Relaxed structures: Fd-3m LaNi2(111) on Cmcm SrSn(010)

2 cells of LaNi2(111) on 2 of SrSn(010), with [10-1] along [100]; the film is strained by +1.0% and −1.5% in the plane and +0.4% along its normal. The learned potential PET-MAD placed the film on the substrate, for up to three pairs of terminations. DFT then relaxed up to 6 Å on each side of the interface, with the rest of the substrate held and the rest of the film rigid, and the same atoms of each slab alone.

The interface (12 La, 24 Ni, 8 Sn and 8 Sr atoms), relaxed in r2SCAN+rVV10:
52
Lattice="0 5.0708 0 -8.9991 0 0 0 0 35.84" pbc="T T F"
Sr -7.873 2.539 6.542
Sr -3.373 2.539 6.542
Sn -5.625 0.001 7.052
Sn -1.125 0.001 7.052
Sn -7.873 0.001 9.009
Sn -3.374 0.001 9.009
Sr -5.625 2.537 9.717
Sr -1.126 2.537 9.717
Sr -3.375 0.019 12.458
Sr -7.875 5.055 12.457
Sn -1.143 2.512 13.129
Sn -5.642 2.561 13.12
Sn -7.941 2.403 15.101
Sn -3.445 2.671 15.096
Sr -5.541 0.241 15.706
Sr -1.039 4.83 15.714
Ni -8.388 1.334 17.57
Ni -3.892 3.743 17.569
La -2.612 1.498 18.011
La -7.112 3.581 18.016
Ni -0.197 0.003 19.495
Ni -2.381 3.869 19.55
Ni -4.695 5.062 19.498
Ni -6.882 1.194 19.551
Ni -4.699 2.511 19.57
Ni -0.2 2.556 19.568
La -2.351 1.259 21.141
La -6.834 3.799 21.16
Ni -5.363 1.25 21.645
Ni -0.86 3.808 21.643
La -8.381 1.253 22.148
La -3.866 3.803 22.159
Ni -3.879 1.261 23.741
Ni -6.117 2.527 23.747
Ni -1.621 2.53 23.744
Ni -8.379 3.797 23.741
Ni -6.12 5.066 23.744
Ni -1.617 5.062 23.747
La -8.365 1.26 25.308
La -3.866 3.795 25.308
Ni -2.379 1.261 25.814
Ni -6.878 3.796 25.814
La -5.39 1.26 26.336
La -0.89 3.796 26.336
Ni -3.126 0.008 27.915
Ni -0.913 1.261 27.915
Ni -7.625 2.544 27.915
Ni -3.124 2.516 27.919
Ni -5.413 3.797 27.915
Ni -7.624 5.052 27.919
La -5.366 1.274 29.447
La -0.867 3.809 29.447

The strained slab of Fd-3m LaNi2(111) alone (12 La and 24 Ni atoms), relaxed in r2SCAN+rVV10:
36
Lattice="0 5.0708 0 -8.9991 0 0 0 0 25.6" pbc="T T F"
La -2.397 1.267 6.833
La -6.899 3.809 6.832
Ni -8.347 1.254 7.01
Ni -3.848 3.792 7.01
Ni -4.663 0.019 8.783
Ni -6.814 1.256 8.774
Ni -4.663 2.489 8.782
Ni -0.163 2.553 8.783
Ni -2.315 3.789 8.774
Ni -0.165 5.024 8.783
La -2.384 1.249 10.226
La -6.884 3.786 10.225
Ni -5.393 1.25 10.866
Ni -0.894 3.785 10.866
La -8.408 1.25 11.36
La -3.909 3.785 11.359
Ni -3.905 1.25 12.935
Ni -6.143 2.515 12.942
Ni -1.647 2.518 12.938
Ni -8.405 3.785 12.935
Ni -6.147 5.054 12.938
Ni -1.643 5.051 12.942
La -8.392 1.248 14.502
La -3.892 3.783 14.502
Ni -2.405 1.249 15.009
Ni -6.904 3.784 15.009
La -5.416 1.248 15.53
La -0.917 3.784 15.53
Ni -0.94 1.249 17.109
Ni -7.651 2.532 17.109
Ni -3.15 2.504 17.113
Ni -5.439 3.785 17.109
Ni -7.65 5.04 17.113
Ni -3.152 5.067 17.109
La -5.393 1.262 18.641
La -0.893 3.797 18.641

The interface (12 La, 24 Ni, 8 Sn and 8 Sr atoms), relaxed in r2SCAN+rVV10:
52
Lattice="0 5.0708 0 -8.9991 0 0 0 0 38.4" pbc="T T F"
Sr -7.873 2.539 7.534
Sr -3.373 2.539 7.534
Sn -5.625 0.001 8.045
Sn -1.125 0.001 8.045
Sn -7.873 0.001 10.001
Sn -3.374 0.001 10.001
Sr -5.625 2.537 10.709
Sr -1.126 2.537 10.709
Sr -7.862 0.008 13.462
Sr -3.363 0.007 13.461
Sn -5.609 2.542 14.094
Sn -1.109 2.544 14.093
Sn -7.856 2.542 15.994
Sn -3.356 2.548 15.992
Sr -5.604 0.004 16.912
Sr -1.11 0.02 16.909
La -3.368 2.076 19.2
La -7.869 3.041 19.197
Ni -5.819 0.032 20.708
Ni -1.319 0.043 20.706
Ni -8.071 1.137 20.777
Ni -5.806 2.524 20.804
Ni -1.31 2.625 20.802
Ni -3.571 4.004 20.77
La -3.624 1.264 22.281
La -8.123 3.879 22.279
Ni -6.634 1.298 22.869
Ni -2.135 3.848 22.868
La -0.66 1.324 23.408
La -5.159 3.822 23.407
Ni -7.39 0.037 24.96
Ni -2.887 0.034 24.964
Ni -5.149 1.304 24.957
Ni -7.386 2.569 24.964
Ni -2.89 2.572 24.96
Ni -0.649 3.839 24.957
La -0.635 1.3 26.542
La -5.135 3.835 26.542
Ni -3.651 1.301 26.996
Ni -8.15 3.837 26.996
La -6.655 1.299 27.638
La -2.156 3.835 27.638
Ni -4.385 0.076 29.091
Ni -2.242 1.303 29.091
Ni -4.388 2.53 29.094
Ni -8.885 2.612 29.091
Ni -6.742 3.838 29.091
Ni -8.887 5.065 29.094
La -6.671 1.311 30.936
Ni -0.705 1.311 30.855
Ni -5.205 3.846 30.855
La -2.172 3.846 30.936

The strained slab of Fd-3m LaNi2(111) alone (12 La and 24 Ni atoms), relaxed in r2SCAN+rVV10:
36
Lattice="0 5.0708 0 -8.9991 0 0 0 0 25.6" pbc="T T F"
La -4.366 1.506 6.91
La -8.866 4.041 6.91
Ni -5.982 0.078 8.49
Ni -1.5 0.094 8.488
Ni -8.198 1.366 8.506
Ni -6 2.629 8.488
Ni -1.482 2.613 8.49
Ni -3.699 3.902 8.506
La -3.596 1.317 10.041
La -8.096 3.853 10.041
Ni -6.616 1.318 10.596
Ni -2.116 3.853 10.596
La -0.619 1.32 11.131
La -5.118 3.856 11.131
Ni -7.375 0.046 12.687
Ni -2.872 0.043 12.691
Ni -5.134 1.313 12.684
Ni -7.371 2.579 12.691
Ni -2.875 2.582 12.687
Ni -0.634 3.849 12.684
La -0.62 1.309 14.268
La -5.12 3.845 14.268
Ni -3.636 1.311 14.722
Ni -8.136 3.846 14.722
La -6.64 1.309 15.365
La -2.141 3.844 15.365
Ni -8.872 0.004 16.821
Ni -4.37 0.086 16.817
Ni -2.227 1.312 16.818
Ni -4.372 2.539 16.821
Ni -8.87 2.621 16.817
Ni -6.727 3.847 16.818
Ni -0.69 1.321 18.581
Ni -5.189 3.856 18.581
La -6.656 1.32 18.662
La -2.157 3.856 18.662
